Relaxed structures: Cmce Ba2PdF6(100) on Fd-3m Si(100)

2 cells of Ba2PdF6(100) on 5 of Si(100), with [011] along [01-3]; the film is strained by −1.1% and −1.1% in the plane and +1.3% along its normal. The learned potential PET-MAD placed the film on the substrate, for up to three pairs of terminations. DFT then relaxed up to 6 Å on each side of the interface, with the rest of the substrate held and the rest of the film rigid, and the same atoms of each slab alone.

The interface (24 Ba, 72 F, 10 H, 12 Pd and 85 Si atoms), relaxed in r2SCAN+rVV10:
203
Lattice="3.8403 7.6806 0 -7.6806 3.8403 0 0 0 64" pbc="T T F"
H -1.918 1.659 7.211
H -5.758 5.5 7.211
H -1.918 5.5 7.211
H 1.923 5.5 7.211
H -1.918 9.34 7.211
H -5.766 3.691 8.361
H -1.926 3.691 8.361
H -5.766 7.531 8.361
H -1.926 7.531 8.361
H 1.915 7.531 8.361
Si -1.92 2.223 8.584
Si -5.761 6.063 8.584
Si -1.92 6.063 8.584
Si 1.92 6.063 8.584
Si -1.92 9.904 8.584
Si -0.001 1.895 9.876
Si -3.842 5.736 9.876
Si -0.001 5.736 9.876
Si -3.842 9.576 9.876
Si -0.001 9.576 9.876
Si -3.84 3.818 11.232
Si 0 3.818 11.232
Si -3.84 7.658 11.232
Si 0 7.658 11.232
Si -3.84 11.498 11.232
Si -5.761 3.842 12.588
Si -1.921 3.842 12.588
Si 1.92 3.842 12.588
Si -1.921 7.683 12.588
Si 1.92 7.683 12.588
Si -1.92 1.92 13.943
Si -5.76 5.76 13.943
Si -1.92 5.76 13.943
Si 1.92 5.76 13.943
Si -1.92 9.601 13.943
Si -3.84 1.92 15.3
Si 0 1.92 15.3
Si -3.84 5.76 15.3
Si 0 5.76 15.3
Si -3.84 9.601 15.3
Si 0 0 16.658
Si -3.84 3.84 16.658
Si 0 3.84 16.658
Si -3.84 7.681 16.658
Si 0 7.681 16.658
Si -5.76 3.84 18.016
Si -1.92 3.84 18.016
Si 1.92 3.84 18.016
Si -1.92 7.681 18.016
Si 1.92 7.681 18.016
Si -1.92 1.92 19.374
Si -5.76 5.76 19.374
Si -1.92 5.76 19.374
Si 1.92 5.76 19.374
Si -1.92 9.601 19.374
Si -3.84 1.92 20.731
Si 0 1.92 20.731
Si -3.84 5.76 20.731
Si 0 5.76 20.731
Si -3.84 9.601 20.731
Si 0 0 22.089
Si -3.84 3.84 22.089
Si 0 3.84 22.089
Si -3.84 7.681 22.089
Si 0 7.681 22.089
Si -5.76 3.84 23.447
Si -1.92 3.84 23.447
Si 1.92 3.84 23.447
Si -1.92 7.681 23.447
Si 1.92 7.681 23.447
Si -1.92 1.92 24.805
Si -5.76 5.76 24.805
Si -1.92 5.76 24.805
Si 1.92 5.76 24.805
Si -1.92 9.601 24.805
Si -3.848 5.707 26.15
Si -0.001 1.982 26.157
Si -0.001 5.764 26.213
Si -0.001 9.535 26.16
Si -3.83 9.654 26.154
Si -3.832 7.677 27.407
Si -3.91 3.75 27.502
Si -7.624 3.933 27.511
Si 0.045 3.855 27.605
Si -0.049 7.668 27.62
Si -1.978 3.873 28.846
Si -5.629 7.591 28.897
Si 1.97 7.653 28.872
Si -2.049 7.777 28.93
Si -5.765 3.845 28.965
Si 2.742 5.724 29.989
Si -2.748 5.778 29.992
Si -1.928 1.935 30.138
Si -5.103 5.726 30.276
Si -2.578 9.66 30.302
F -3.169 1.895 31.211
F -0.681 2.006 31.189
F -2.133 5.666 31.588
F 2.067 5.736 31.551
Ba -1.077 7.881 32.818
Ba 1.066 3.397 32.954
F -6.518 4.814 33.298
F -3.902 8.039 33.492
F 0.477 5.813 33.618
F -1.439 3.352 33.725
Ba -3.95 4.401 33.712
F 1.345 8.444 33.81
Ba -4.172 10.653 33.818
F -1.55 10.017 33.855
F -2.074 6.178 34.703
Pd -2.053 2.137 35.178
F -5.2 6.243 35.173
Pd -0.249 5.952 35.459
Pd -4.037 7.886 35.578
F 1.556 5.576 36.122
F -3.165 9.667 36.148
F -4.11 3.382 36.326
Pd -5.971 4.174 36.442
F -0.128 1.156 36.532
F -1.489 3.507 36.512
F 1.036 8.621 36.58
F -0.836 6.278 37.309
F -4.242 7.622 37.563
Ba 0.714 3.195 38.038
Ba -3.128 5.116 38.041
Ba 2.632 7.036 38.041
Ba -1.206 8.955 38.038
F -0.273 1.268 39.589
F -4.062 3.205 39.59
F -1.182 4.166 39.588
F 1.698 5.125 39.59
F -5.074 6.068 39.59
F -2.193 7.028 39.589
F 0.687 7.988 39.59
F -3.102 9.926 39.588
Ba -2.166 2.239 41.14
Ba -6.007 4.156 41.137
Ba -0.246 6.076 41.137
Ba -4.087 7.999 41.14
F 0.105 1.961 42.491
F -4.433 2.517 42.499
F 1.328 4.437 42.499
F -1.886 4.503 42.501
F -4.361 5.733 42.491
F -1.815 7.722 42.491
F 1.399 7.653 42.491
F -3.807 10.263 42.501
Pd 0.717 3.195 43.907
Pd -3.127 5.122 43.909
Pd 2.633 7.042 43.909
Pd -1.203 8.956 43.907
F 0.099 1.954 45.316
F -4.434 2.513 45.324
F 1.326 4.433 45.324
F -1.898 4.5 45.325
F -4.372 5.733 45.316
F -1.821 7.715 45.316
F 1.389 7.654 45.316
F -3.818 10.26 45.325
Ba -2.166 2.235 46.676
Ba -6.008 4.156 46.678
Ba -0.248 6.076 46.678
Ba -4.086 7.995 46.676
F -0.273 1.267 48.228
F -4.062 3.206 48.225
F -1.182 4.165 48.227
F 1.698 5.126 48.225
F -5.073 6.068 48.227
F -2.193 7.028 48.228
F 0.687 7.988 48.227
F -3.102 9.926 48.227
Ba 0.714 3.199 49.778
Ba -3.127 5.116 49.774
Ba 2.634 7.036 49.774
Ba -1.206 8.959 49.778
F 0.439 0.932 51.128
F -4.767 3.543 51.138
F -1.552 3.477 51.137
F 0.994 5.463 51.138
F -1.481 6.693 51.128
F -4.695 6.761 51.129
F 1.065 8.682 51.129
F -3.473 9.237 51.137
Pd -6.01 4.156 52.528
Pd -0.249 6.076 52.528
Pd -2.162 2.234 52.552
Pd -4.082 7.994 52.552
F 0.414 0.935 53.905
F -4.77 3.531 53.92
F 0.991 5.451 53.92
F -1.506 6.695 53.905
F -1.536 3.49 53.971
F -4.712 6.734 53.966
F 1.048 8.654 53.966
F -3.457 9.251 53.971
Ba 0.717 3.187 55.34
Ba -3.126 5.11 55.343
Ba 2.635 7.031 55.343
Ba -1.204 8.948 55.34
F -0.291 1.294 56.583
F -4.017 3.153 56.58
F 1.743 5.074 56.58
F -2.212 7.054 56.583

The strained slab of Cmce Ba2PdF6(100) alone (24 Ba, 72 F and 12 Pd atoms), relaxed in r2SCAN+rVV10:
108
Lattice="3.8403 7.6806 0 -7.6806 3.8403 0 0 0 38.4" pbc="T T F"
F -0.643 1.704 6.583
F 2.163 5.102 6.575
F -4.421 3.417 6.764
F -1.892 6.95 6.761
Ba 0.771 3.394 7.713
Ba 2.688 7.236 7.713
Ba -3.142 5.177 7.961
Ba -1.219 9.018 7.957
F -6.963 4.835 8.995
F 0.798 5.755 8.995
F -1.431 3.614 9.136
F -4.717 6.909 9.113
F 1.112 8.796 9.11
F -3.496 9.444 9.131
F -4.585 3.528 9.59
F -1.671 6.875 9.585
Pd -2.111 2.368 10.531
Pd -4.087 8.158 10.53
Pd -6.031 4.321 10.659
Pd -0.174 6.193 10.658
F 0.218 1.222 11.811
F 1.276 5.49 11.811
F -4.654 6.9 11.939
F 1.061 8.838 11.936
F -1.545 3.609 11.955
F -3.438 9.361 11.951
F -5.078 3.84 12.315
F -1.132 6.668 12.314
Ba 0.74 3.344 13.34
Ba -3.102 5.264 13.343
Ba 2.659 7.185 13.343
Ba -1.18 9.104 13.34
F -0.246 1.417 14.891
F -4.036 3.354 14.892
F -1.156 4.315 14.889
F 1.725 5.274 14.892
F -5.047 6.217 14.892
F -2.167 7.177 14.891
F 0.713 8.137 14.892
F -3.076 10.075 14.889
Ba -2.14 2.388 16.442
Ba -5.981 4.305 16.439
Ba -0.22 6.225 16.439
Ba -4.06 8.148 16.442
F 0.132 2.11 17.793
F -4.406 2.666 17.801
F 1.354 4.586 17.801
F -1.86 4.652 17.802
F -4.335 5.881 17.793
F 1.425 7.802 17.793
F -1.789 7.87 17.793
F -3.78 10.412 17.802
Pd 0.743 3.344 19.209
Pd -3.101 5.271 19.21
Pd 2.66 7.191 19.21
Pd -1.177 9.104 19.209
F 0.125 2.103 20.617
F -4.408 2.661 20.626
F -1.871 4.649 20.627
F 1.352 4.582 20.626
F -4.345 5.882 20.618
F 1.415 7.802 20.618
F -1.795 7.864 20.617
F -3.792 10.409 20.627
Ba -2.14 2.384 21.977
Ba -5.982 4.304 21.98
Ba -0.222 6.225 21.98
Ba -4.06 8.144 21.977
F -0.247 1.416 23.53
F -4.036 3.355 23.527
F -1.155 4.314 23.529
F 1.724 5.275 23.527
F -5.047 6.217 23.528
F -2.167 7.177 23.53
F 0.714 8.137 23.528
F -3.076 10.075 23.529
Ba 0.74 3.348 25.079
Ba -3.1 5.265 25.076
Ba 2.66 7.185 25.076
Ba -1.18 9.108 25.079
F 0.466 1.081 26.43
F -1.526 3.626 26.439
F -4.74 3.692 26.44
F 1.02 5.612 26.44
F -1.455 6.842 26.43
F -4.669 6.91 26.43
F 1.092 8.831 26.43
F -3.446 9.386 26.439
Pd -5.984 4.305 27.829
Pd -0.223 6.225 27.829
Pd -2.136 2.382 27.854
Pd -4.056 8.143 27.854
F 0.44 1.084 29.207
F -4.743 3.68 29.222
F 1.017 5.6 29.222
F -1.48 6.844 29.207
F -1.51 3.639 29.273
F -4.686 6.883 29.268
F 1.074 8.803 29.268
F -3.43 9.4 29.273
Ba 0.743 3.336 30.642
Ba -3.099 5.259 30.645
Ba 2.661 7.179 30.645
Ba -1.177 9.097 30.642
F -0.265 1.442 31.884
F -3.991 3.302 31.882
F 1.769 5.223 31.882
F -2.185 7.203 31.884
